Relaxed structures from a DFT study of an O vacancy near the interface of amorphous HfO2 on amorphous InGaZn4O7

They can include metastable forms and reference structures, such as a clean host or a free molecule. Learned potentials proposed many of the starting structures, and made any amorphous part.

A reaction's end (Ga11HHf40In11O156Zn44, charge +1), relaxed in r2SCAN:
263
Lattice="11 0 0 0 11 0 0 0 26.5684" pbc="T T T"
O 4.364 8.578 0.097
O 10.915 7.096 0.541
O 2.922 6.434 0.645
In 1.479 2.484 0.847
O 6.731 8.939 0.925
O 9.693 9.473 0.878
Zn 7.32 7.088 1.125
Zn 0.124 10.769 1.064
O 6.159 5.524 1.317
Zn 2.851 8.34 1.445
O 1.859 9.95 1.39
Zn 5.866 1.769 1.457
O 1.244 4.444 1.469
O 5.152 10.951 1.512
In 7.955 10.481 1.585
O 10.852 1.55 2.023
Zn 4.406 5.986 1.973
Zn 3.306 0.024 2.152
Zn 10.146 7.898 2.189
O 7.788 1.423 2.271
O 2.619 1.828 2.476
Zn 5.513 9.115 2.535
O 5.379 3.225 2.59
O 8.884 4.101 2.676
Zn 6.909 4.343 2.709
Ga 9.284 2.336 2.768
O 8.403 7.229 2.789
O 4.203 7.774 2.863
Zn 1.448 5.141 3.222
O 3.43 5.384 3.596
O 7.028 9.934 3.588
Zn 0.968 1.808 3.724
O 0.098 6.486 3.653
In 3.724 3.181 3.76
O 10.245 9.146 3.92
O 3.966 10.549 4.007
In 9.034 5.68 4.13
Zn 5.762 0.19 4.422
O 1.702 3.492 4.439
O 9.937 1.85 4.509
Zn 8.19 8.664 4.465
O 7.083 4.851 4.633
Ga 3.584 7.002 4.617
O 2.172 8.335 4.566
Zn 10.123 10.915 4.723
Ga 0.391 7.928 4.782
O 1.253 0.272 5.104
O 5.022 2.031 5.051
Ga 2.723 10.004 5.184
Zn 6.369 3.33 5.497
O 8.279 7.171 5.682
O 5.036 7.352 5.698
Zn 1.041 4.649 5.921
O 10.046 4.924 5.869
Zn 9.553 3.029 6.114
Zn 6.52 6.12 6.096
O 8.879 10.37 6.111
O 2.374 6.066 6.211
O 5.979 10.799 6.411
O 0.098 7.92 6.599
Ga 1.181 1.309 6.667
Zn 4.68 1.289 6.8
O 7.76 2.382 6.75
Zn 5.306 8.92 6.819
O 0.454 2.957 6.943
O 5.36 4.466 6.895
O 3.252 9.45 6.906
Ga 7.663 0.462 6.953
In 9.477 6.534 7.332
O 2.857 1.09 7.407
Zn 3.718 5.295 7.428
Zn 10.17 9.545 7.369
Zn 2.011 7.665 7.553
O 0.109 0.256 7.746
O 7.643 5.495 7.973
In 6.594 3.63 8.449
O 6.278 8.307 8.408
O 5.234 1.996 8.546
Ga 2.675 10.439 8.509
Zn 0.646 3.852 8.735
O 10.709 5.551 8.745
O 3.519 6.866 8.733
O 7.685 0.229 8.765
O 9.381 8.38 8.767
O 2.607 4.131 8.89
O 1.487 9.059 8.927
Zn 3.331 2.356 9.226
Ga 0.247 0.917 9.473
Zn 5.788 0.497 9.63
In 6.758 6.472 9.588
Zn 4.58 8.3 9.645
O 4.21 10.24 9.642
O 2.056 0.796 9.838
O 10.648 2.582 9.846
In 7.71 9.335 9.848
O 5.402 4.891 10.068
In 10.894 8.928 10.306
O 7.395 3.069 10.441
In 3.347 5.536 10.385
O 10.075 10.911 10.43
Zn 8.32 1.328 10.493
Ga 10.301 5.878 10.482
O 8.453 6.077 10.871
O 6.281 8.034 10.924
O 6.962 0.001 11.145
O 4.051 2.147 11.095
O 0.511 7.107 11.123
Zn 5.606 3.337 11.419
O 3.792 7.343 11.539
In 3.359 0.055 11.557
O 9.004 8.849 11.553
Zn 8.427 4.24 11.654
Zn 10.698 2.591 11.815
O 10.461 4.534 11.767
Zn 2.091 8.074 12.037
O 1.583 9.926 11.972
O 2.435 4.757 12.104
Zn 9.421 10.602 12.306
Zn 2.72 2.76 12.411
O 9.114 1.534 12.531
Zn 8.312 7.317 12.518
Ga 5.226 8.05 12.541
O 4.789 9.839 12.612
O 1.036 1.872 12.97
Zn 0.703 5.503 13.007
Zn 6.437 10.893 13.013
O 5.087 4.041 13.206
O 6.535 7.06 13.438
O 3.693 0.957 13.533
O 8.071 4.109 13.536
O 6.519 1.735 13.746
O 1.542 7.266 13.688
Zn 1.108 10.879 13.699
Zn 3.422 5.021 13.814
Zn 6.438 5.127 13.945
O 9.563 6.54 13.86
O 10.241 9.862 13.94
Ga 8.324 2.29 14.104
Zn 10.781 7.964 14.281
O 2.898 3.203 14.422
O 7.105 9.623 14.398
H 0.636 4.823 14.511
Zn 4.123 10.282 14.587
Hf 4.791 2.291 14.665
O 4.506 8.212 14.675
Hf 0.979 2.692 14.968
O 10.016 3.146 14.955
O 2.21 9.837 14.991
Hf 9.211 5.06 15.259
Hf 2.594 7.778 15.392
Hf 8.841 10.101 15.356
O 3.071 5.816 15.532
Hf 6.501 7.814 15.545
O 0.774 0.866 15.598
O 8.457 1.068 15.608
O 7.256 5.849 15.604
O 4.934 0.709 16.016
O 4.991 3.789 16.1
O 0.631 7.906 16.116
O 8.457 8.217 16.127
O 7.96 3.662 16.27
O 1.692 3.365 16.784
O 10.191 9.891 16.789
Hf 1.266 10.289 16.898
O 9.773 5.865 17.019
O 5.37 6.594 17.012
O 5.864 9.115 17.03
Hf 3.308 4.627 17.16
O 2.879 8.781 17.207
Hf 8.721 2.121 17.409
Hf 6.548 4.744 17.389
Hf 10.153 7.843 17.486
Hf 5.727 0.033 17.705
O 2.047 0.714 18.023
O 7.687 0.322 18.211
O 10.325 0.964 18.2
O 10.152 3.446 18.199
Hf 4.421 7.901 18.2
O 2.961 6.249 18.379
Hf 0.923 2.281 18.469
O 7.259 2.966 18.496
O 4.849 4.299 18.532
O 7.664 5.897 18.741
O 0.415 9.273 18.7
O 8.779 8.625 18.878
O 4.654 9.905 18.992
O 0.133 6.638 19.144
O 5.162 1.498 19.248
O 2.293 3.824 19.175
Hf 9.517 5.124 19.207
Hf 9.44 10.545 19.406
O 5.577 7.442 19.84
Hf 4.137 3.288 20.108
Hf 1.765 5.673 20.09
Hf 7.641 7.678 20.25
Hf 7.14 2.131 20.424
O 8.933 1.202 20.511
O 0.645 2.018 20.481
Hf 1.127 8.896 20.492
Hf 4.366 0.012 20.605
O 8.573 3.768 20.55
O 2.394 10.417 20.613
O 2.684 7.565 20.67
O 10.92 4.646 20.75
O 8.96 6.431 20.952
O 10.814 10.406 21.003
O 3.366 1.714 21.218
O 5.818 3.502 21.159
O 3.48 4.96 21.217
O 8.319 9.547 21.193
O 6.243 0.467 21.337
Hf 10.01 2.747 21.512
Hf 4.674 7.39 21.698
Hf 1.572 0.823 21.881
O 4.701 9.465 21.906
O 10.934 7.971 22.023
O 6.706 7.974 22.136
O 1.345 5.895 22.327
Hf 10.151 5.872 22.494
O 7.739 2.483 22.621
O 5.713 5.898 22.647
Hf 6.634 10 22.675
Hf 9.903 9.852 22.83
O 10.77 1.155 22.908
O 1.647 3.132 22.89
Hf 6.499 4.091 23.026
O 1.521 9.706 22.966
O 10.235 3.905 23.189
Hf 2.844 4.589 23.151
O 3.536 7.3 23.37
O 8.231 5.469 23.473
Hf 1.5 7.671 23.456
O 8.288 10.887 23.509
O 4.563 3.489 23.65
O 2.352 0.944 23.802
O 8.816 8.267 23.752
Hf 7.083 7.088 24.108
O 5.695 0.61 24.198
Hf 0.45 2.441 24.509
O 10.903 6.715 24.457
O 6.067 8.9 24.479
Hf 7.7 1.463 24.643
O 10.735 9.691 24.747
O 2.388 5.659 24.83
Hf 4.045 1.862 24.866
Zn 9.088 4.123 24.914
O 7.146 3.537 24.98
Hf 1.809 10.404 25.028
O 9.491 2.07 25.107
O 5.574 6.087 25.247
O 2.097 8.385 25.271
O 2.343 2.917 25.544
Hf 3.867 7.111 25.467
Hf 9.821 8.103 25.646
O 10.928 4.102 25.717
O 3.642 0.008 25.771
O 8.153 7.022 25.909
O 0.783 0.873 26.047
Hf 5.53 10.149 26.065
O 7.271 0.326 26.282
Zn 5.879 4.375 26.29
O 5.071 2.581 26.397
Hf 1.051 5.617 26.415

A reaction's end (Ga11HHf40In11O156Zn44, charge +1), relaxed in r2SCAN:
263
Lattice="11 0 0 0 11 0 0 0 26.5684" pbc="T T T"
O 4.483 8.556 0.105
O 2.97 6.445 0.642
O 0.002 7.08 0.689
In 1.57 2.465 0.856
O 6.819 8.891 0.895
O 9.74 9.441 0.986
Zn 0.138 10.779 0.979
Zn 7.372 7.024 1.108
O 1.955 9.975 1.053
O 6.173 5.489 1.281
O 1.268 4.415 1.44
Zn 2.913 8.348 1.427
Zn 5.892 1.765 1.494
O 5.264 10.92 1.49
In 7.986 10.443 1.629
O 10.88 1.529 1.982
Zn 4.428 5.923 1.991
Zn 3.38 10.992 2.059
O 7.807 1.413 2.207
Zn 10.147 7.874 2.294
O 2.652 1.757 2.475
Zn 5.569 9.029 2.503
O 5.328 3.227 2.568
O 8.879 4.072 2.638
Ga 9.304 2.312 2.736
Zn 6.901 4.297 2.686
O 8.385 7.183 2.795
O 4.211 7.737 2.837
Zn 1.413 5.095 3.214
O 3.401 5.346 3.579
O 7.025 9.893 3.586
Zn 0.963 1.738 3.711
O 0.073 6.424 3.688
In 3.7 3.147 3.788
O 3.927 10.475 3.939
O 10.233 9.085 3.978
In 9.003 5.628 4.126
Zn 5.714 0.132 4.393
O 1.661 3.445 4.406
O 9.908 1.794 4.476
O 2.148 8.284 4.529
Zn 8.168 8.635 4.518
O 7.056 4.778 4.608
Ga 3.547 6.948 4.608
Zn 10.087 10.87 4.736
Ga 0.381 7.856 4.825
O 4.981 1.952 5.031
O 1.226 0.218 5.086
Ga 2.701 9.954 5.159
Zn 6.338 3.252 5.457
O 8.229 7.108 5.675
O 5.013 7.294 5.66
Zn 0.996 4.589 5.904
O 10.001 4.858 5.862
Zn 9.504 2.962 6.093
Zn 6.47 6.037 6.07
O 8.819 10.296 6.106
O 2.336 6.017 6.208
O 5.925 10.744 6.386
O 0.066 7.85 6.632
Ga 1.126 1.239 6.66
O 7.71 2.299 6.733
Zn 5.293 8.88 6.713
Zn 4.613 1.228 6.792
O 5.275 4.386 6.843
O 0.396 2.888 6.918
O 3.212 9.395 6.898
Ga 7.604 0.391 6.952
In 9.412 6.452 7.317
O 2.793 1.024 7.421
Zn 3.632 5.183 7.441
Zn 10.11 9.471 7.356
Zn 1.955 7.601 7.553
O 0.052 0.181 7.74
O 7.578 5.392 7.92
O 6.263 8.243 8.327
In 6.521 3.514 8.365
Ga 2.61 10.388 8.517
O 5.131 1.908 8.563
Zn 0.566 3.787 8.699
O 7.586 0.149 8.783
O 10.622 5.478 8.751
O 3.431 6.811 8.802
O 9.315 8.303 8.763
O 2.525 4.061 8.871
O 1.464 8.984 8.954
Zn 3.238 2.28 9.237
Zn 4.542 8.294 9.378
Ga 0.175 0.846 9.469
In 6.614 6.36 9.489
Zn 5.703 0.429 9.663
O 4.131 10.171 9.704
In 7.632 9.233 9.822
O 1.98 0.723 9.864
O 10.61 2.523 9.854
O 5.25 4.824 10.032
In 10.82 8.845 10.26
Zn 8.219 1.204 10.446
O 7.25 2.934 10.375
In 3.176 5.446 10.405
O 10.012 10.804 10.41
Ga 10.191 5.847 10.464
O 8.302 6.049 10.837
O 6.031 7.937 10.821
O 0.438 7.044 11.116
O 3.918 2.099 11.157
O 6.841 10.847 11.211
Zn 5.476 3.31 11.341
Zn 8.314 4.139 11.383
O 8.871 8.775 11.581
In 3.284 10.992 11.616
Zn 10.726 2.6 11.793
O 10.25 4.498 11.767
Zn 2.028 8.046 12.042
O 2.128 4.67 12.122
O 3.638 6.895 12.093
O 1.528 9.912 12.092
O 9.074 1.508 12.338
Zn 9.343 10.533 12.28
Zn 2.58 2.757 12.421
Ga 5.136 7.919 12.414
Zn 8.164 7.232 12.499
O 4.607 9.621 12.891
Zn 0.395 5.618 13.039
O 5.129 4.063 13.148
Zn 6.318 10.662 13.082
O 0.911 1.971 13.162
O 8.084 3.949 13.447
Zn 3.462 5.263 13.499
O 3.563 0.926 13.607
O 6.398 1.607 13.625
H 8.963 4.336 13.632
O 6.362 7.146 13.579
O 9.504 6.557 13.744
O 1.277 7.392 13.671
Zn 0.976 0.005 13.78
Ga 8.151 2.071 13.819
O 10.047 10.067 14.028
Zn 6.429 5.102 14.059
Zn 10.511 8.184 14.127
O 2.964 3.357 14.463
Hf 4.751 2.272 14.595
O 10.803 4.488 14.783
O 6.903 9.809 14.835
Zn 3.946 10.29 14.782
Hf 1.118 3.007 15.093
O 1.971 9.957 15.159
O 3.07 6.005 15.306
O 8.77 1.348 15.375
Hf 2.192 7.861 15.443
O 7.321 5.884 15.618
Hf 9.467 5.824 15.731
Hf 6.503 7.817 15.685
Hf 8.771 10.168 15.669
O 0.719 1.242 15.789
O 4.281 8.502 15.779
O 5.226 3.83 15.902
O 0.23 7.245 15.903
O 8.539 8.086 15.856
O 4.939 0.727 16.008
O 8.515 3.988 16.373
O 10.422 9.726 16.692
O 1.874 3.641 16.926
Hf 3.533 4.856 16.912
O 5.277 6.384 16.954
Hf 1.192 10.73 17.119
Hf 8.934 2.195 17.311
Hf 6.648 4.66 17.285
O 2.032 8.591 17.363
O 7.962 0.126 17.53
O 6.29 8.801 17.488
Hf 5.869 10.835 17.519
O 9.959 6.102 17.688
Hf 10.824 7.969 17.8
Hf 4.285 7.914 17.977
O 10.471 0.992 18.093
O 2.201 1.042 18.202
O 10.226 3.482 18.278
O 7.404 2.95 18.388
O 4.862 4.105 18.371
O 3.025 6.254 18.352
O 4.332 9.917 18.616
Hf 0.994 2.546 18.657
O 7.46 5.874 18.68
O 9.064 8.503 18.769
O 0.407 9.806 18.932
O 5.62 1.134 19.034
Hf 9.233 5.019 19.322
Hf 9.403 10.473 19.323
O 2.211 3.97 19.542
O 0.704 7.383 19.519
O 5.375 7.464 19.717
Hf 7.5 7.792 19.925
Hf 4.144 3.638 20.124
Hf 1.829 5.894 20.241
O 8.821 1.197 20.26
Hf 7.036 2.062 20.332
Hf 4.344 10.992 20.35
O 7.581 9.789 20.372
O 10.919 5.123 20.5
O 0.488 2.098 20.611
O 8.605 3.703 20.712
Hf 1.066 9.047 20.719
O 8.831 6.528 20.814
O 2.362 10.625 20.768
O 3.543 1.866 20.882
O 5.926 3.586 21.062
O 2.662 7.719 21.091
O 10.331 10.135 21.143
O 3.715 5.273 21.245
O 5.971 0.693 21.447
Hf 4.75 7.392 21.664
O 4.723 9.488 21.7
Hf 9.755 2.357 21.771
Hf 1.831 1.224 21.905
O 6.836 8.056 22.018
O 10.92 7.829 22.184
Hf 10.164 5.866 22.276
O 1.41 5.751 22.387
Hf 6.573 10.087 22.51
O 7.78 2.348 22.601
O 5.927 5.934 22.615
O 1.963 3.113 22.916
Hf 6.654 4.114 22.945
O 0.005 1.087 22.983
O 10.385 3.836 23
O 1.362 9.597 23.006
Hf 10.124 9.789 23.15
Hf 3.076 4.705 23.211
O 8.367 10.868 23.283
O 8.389 5.479 23.404
O 3.679 7.049 23.388
Hf 1.626 7.57 23.442
O 4.742 3.512 23.606
O 2.605 0.803 23.754
O 8.928 8.323 23.893
Hf 7.186 7.129 24.049
O 5.812 0.564 24.179
O 6.088 8.881 24.364
Hf 0.587 2.489 24.523
Hf 7.772 1.393 24.627
O 0.109 6.77 24.656
Hf 4.184 1.856 24.85
Zn 9.21 4.155 24.813
O 9.588 2.056 24.944
O 7.296 3.521 24.884
O 2.513 5.586 24.902
O 10.869 9.714 25.058
Hf 1.958 10.389 25.116
O 5.718 6.08 25.2
O 2.363 8.402 25.155
O 2.495 2.88 25.542
Hf 3.998 7.073 25.499
O 0.008 4.118 25.639
O 3.797 0.049 25.811
Hf 9.903 8.044 25.803
O 8.239 6.928 25.898
O 0.878 0.953 26.004
Hf 5.653 10.105 26.041
O 7.454 0.19 26.206
Zn 6.044 4.364 26.23
O 5.297 2.54 26.335
Hf 1.112 5.647 26.429

A reaction's end (Ga11HHf40In11O156Zn44, charge +1), relaxed in HSE06:
263
Lattice="11 0 0 0 11 0 0 0 26.5684" pbc="T T T"
O 4.356 8.577 0.084
O 10.909 7.096 0.531
O 2.912 6.439 0.63
In 1.484 2.481 0.844
O 6.724 8.937 0.92
O 9.687 9.476 0.879
Zn 7.315 7.079 1.116
Zn 0.131 10.77 1.06
O 6.143 5.521 1.319
Zn 5.867 1.761 1.443
Zn 2.844 8.345 1.427
O 1.849 9.949 1.44
O 1.246 4.44 1.45
O 5.136 10.946 1.504
In 7.945 10.473 1.565
O 10.863 1.56 2.014
Zn 4.394 6.006 1.971
Zn 3.298 0.033 2.175
O 7.81 1.404 2.247
Zn 10.146 7.89 2.189
O 2.618 1.843 2.471
Zn 5.505 9.123 2.526
O 5.384 3.201 2.599
O 8.876 4.089 2.685
Zn 6.897 4.343 2.712
Ga 9.288 2.329 2.753
O 8.409 7.206 2.786
O 4.188 7.785 2.863
Zn 1.453 5.134 3.205
O 3.434 5.387 3.597
O 7.024 9.926 3.581
Zn 0.969 1.814 3.727
O 0.097 6.475 3.663
In 3.728 3.181 3.752
O 10.239 9.133 3.933
O 3.955 10.552 4.028
In 9.033 5.662 4.13
Zn 5.753 0.173 4.445
O 1.713 3.496 4.429
Zn 8.188 8.625 4.419
O 9.938 1.845 4.492
O 7.083 4.843 4.633
Ga 3.58 7.005 4.616
O 2.163 8.328 4.595
Zn 10.114 10.91 4.73
Ga 0.382 7.914 4.792
O 1.252 0.276 5.115
O 5.007 2.048 5.061
Ga 2.712 9.999 5.197
Zn 6.365 3.333 5.522
O 8.279 7.154 5.677
O 5.031 7.36 5.692
Zn 1.04 4.637 5.916
O 10.04 4.915 5.865
Zn 9.556 3.014 6.106
Zn 6.511 6.12 6.079
O 8.884 10.405 6.132
O 2.371 6.054 6.222
O 5.978 10.807 6.425
O 0.079 7.907 6.605
Ga 1.182 1.296 6.684
Zn 4.672 1.298 6.807
O 7.76 2.383 6.764
Zn 5.295 8.916 6.837
O 0.455 2.943 6.944
O 5.371 4.482 6.917
O 3.242 9.454 6.919
Ga 7.656 0.471 6.973
In 9.467 6.514 7.325
O 2.855 1.081 7.419
Zn 3.711 5.293 7.447
Zn 10.149 9.538 7.365
Zn 2.007 7.659 7.563
O 0.132 0.233 7.765
O 7.65 5.492 8.002
O 6.266 8.303 8.43
In 6.59 3.642 8.464
Ga 2.667 10.433 8.527
O 5.24 2.009 8.551
Zn 0.639 3.846 8.742
O 10.692 5.546 8.748
O 7.678 0.219 8.78
O 3.512 6.858 8.754
O 9.354 8.375 8.764
O 2.605 4.129 8.915
O 1.487 9.048 8.948
Zn 3.331 2.35 9.239
Ga 0.259 0.898 9.487
Zn 5.781 0.496 9.626
In 6.761 6.473 9.596
Zn 4.571 8.297 9.666
O 4.205 10.239 9.655
O 2.063 0.788 9.848
O 10.663 2.561 9.854
In 7.692 9.333 9.862
O 5.403 4.904 10.078
In 10.858 8.904 10.27
O 7.386 3.076 10.446
In 3.357 5.536 10.396
O 10.099 10.887 10.44
Zn 8.3 1.328 10.516
Ga 10.286 5.879 10.481
O 8.446 6.076 10.878
O 6.278 8.022 10.931
O 4.051 2.136 11.105
O 0.483 7.12 11.121
O 6.954 10.997 11.15
Zn 5.595 3.338 11.426
O 3.784 7.35 11.546
O 8.991 8.847 11.544
In 3.373 0.054 11.572
Zn 8.428 4.242 11.66
Zn 10.702 2.59 11.819
O 10.458 4.534 11.754
Zn 2.074 8.085 12.036
O 1.62 9.949 12.009
O 2.447 4.762 12.106
Zn 9.446 10.591 12.304
Zn 2.73 2.764 12.428
O 9.113 1.533 12.527
Zn 8.308 7.317 12.523
Ga 5.22 8.051 12.542
O 4.793 9.837 12.626
O 1.04 1.89 12.983
Zn 0.703 5.507 12.992
Zn 6.431 10.902 13.021
O 5.084 4.042 13.22
O 6.524 7.069 13.449
O 3.715 0.963 13.539
O 8.069 4.11 13.543
O 1.537 7.274 13.693
Zn 1.118 10.883 13.718
O 6.527 1.74 13.761
Zn 3.411 5.013 13.833
O 9.56 6.537 13.868
Zn 6.439 5.132 13.95
O 10.228 9.863 13.954
Ga 8.329 2.293 14.103
Zn 10.775 7.962 14.292
O 2.901 3.195 14.443
O 7.108 9.634 14.417
H 0.663 4.814 14.504
Zn 4.12 10.286 14.601
Hf 4.799 2.297 14.674
O 4.5 8.213 14.692
Hf 0.975 2.694 14.972
O 10.015 3.162 14.961
O 2.215 9.843 15.017
Hf 9.196 5.066 15.271
Hf 2.586 7.784 15.399
Hf 8.838 10.111 15.374
O 3.06 5.824 15.547
O 0.766 0.866 15.6
O 8.464 1.082 15.611
O 7.249 5.856 15.612
Hf 6.498 7.825 15.55
O 4.94 0.721 16.028
O 4.987 3.801 16.109
O 0.624 7.93 16.125
O 8.458 8.225 16.131
O 7.954 3.674 16.284
O 1.683 3.369 16.788
O 10.18 9.899 16.813
Hf 1.257 10.289 16.906
O 9.768 5.875 17.024
O 5.375 6.602 17.021
O 5.859 9.121 17.037
Hf 3.3 4.629 17.167
O 2.874 8.774 17.218
Hf 8.715 2.131 17.414
Hf 6.539 4.752 17.395
Hf 10.147 7.849 17.495
Hf 5.725 0.039 17.712
O 2.03 0.719 18.023
O 7.684 0.326 18.205
O 10.312 0.978 18.207
O 10.147 3.452 18.199
Hf 4.424 7.91 18.199
O 2.961 6.25 18.389
Hf 0.915 2.288 18.466
O 7.254 2.97 18.502
O 4.841 4.301 18.532
O 0.409 9.274 18.712
O 7.66 5.905 18.751
O 8.774 8.629 18.885
O 4.652 9.911 18.995
O 0.127 6.634 19.144
O 2.292 3.827 19.166
Hf 9.511 5.127 19.211
O 5.158 1.498 19.253
Hf 9.434 10.551 19.402
O 5.571 7.453 19.847
Hf 4.129 3.292 20.106
Hf 1.76 5.681 20.084
Hf 7.638 7.677 20.25
Hf 7.134 2.139 20.432
O 8.924 1.205 20.511
O 0.639 2.027 20.48
Hf 1.126 8.912 20.504
Hf 4.364 0.019 20.606
O 8.57 3.767 20.552
O 2.393 10.428 20.619
O 10.911 4.649 20.748
O 2.669 7.566 20.682
O 8.958 6.431 20.95
O 10.805 10.411 21.003
O 3.361 1.719 21.209
O 5.808 3.507 21.158
O 3.457 4.947 21.216
O 8.316 9.547 21.198
O 6.238 0.467 21.333
Hf 10.004 2.746 21.509
Hf 4.671 7.407 21.702
Hf 1.567 0.838 21.876
O 4.701 9.473 21.907
O 10.928 7.973 22.022
O 6.701 7.978 22.134
O 1.332 5.894 22.326
Hf 10.146 5.867 22.485
O 7.716 2.486 22.619
O 5.704 5.908 22.648
Hf 6.632 10.003 22.671
Hf 9.892 9.851 22.824
O 10.77 1.159 22.907
O 1.634 3.128 22.896
Hf 6.484 4.1 23.022
O 1.512 9.704 22.951
Hf 2.827 4.588 23.146
O 10.222 3.906 23.18
O 3.523 7.296 23.364
O 8.22 5.475 23.466
Hf 1.488 7.669 23.45
O 8.281 10.892 23.507
O 4.546 3.498 23.649
O 2.363 0.94 23.784
O 8.805 8.279 23.757
Hf 7.078 7.095 24.106
O 5.69 0.617 24.198
O 10.895 6.72 24.449
Hf 0.434 2.443 24.512
O 6.061 8.906 24.47
Hf 7.687 1.466 24.635
O 10.739 9.683 24.735
O 2.377 5.665 24.823
Hf 4.037 1.862 24.862
Zn 9.076 4.124 24.902
O 7.132 3.54 24.968
Hf 1.804 10.409 24.997
O 9.475 2.079 25.103
O 5.567 6.098 25.244
O 2.097 8.394 25.255
O 2.33 2.908 25.544
Hf 3.856 7.114 25.456
Hf 9.817 8.105 25.64
O 10.919 4.108 25.705
O 3.634 0.007 25.755
O 8.153 7.022 25.902
O 0.783 0.869 26.033
Hf 5.52 10.149 26.062
O 7.256 0.326 26.274
Zn 5.866 4.381 26.282
O 5.062 2.583 26.389
Hf 1.042 5.615 26.405
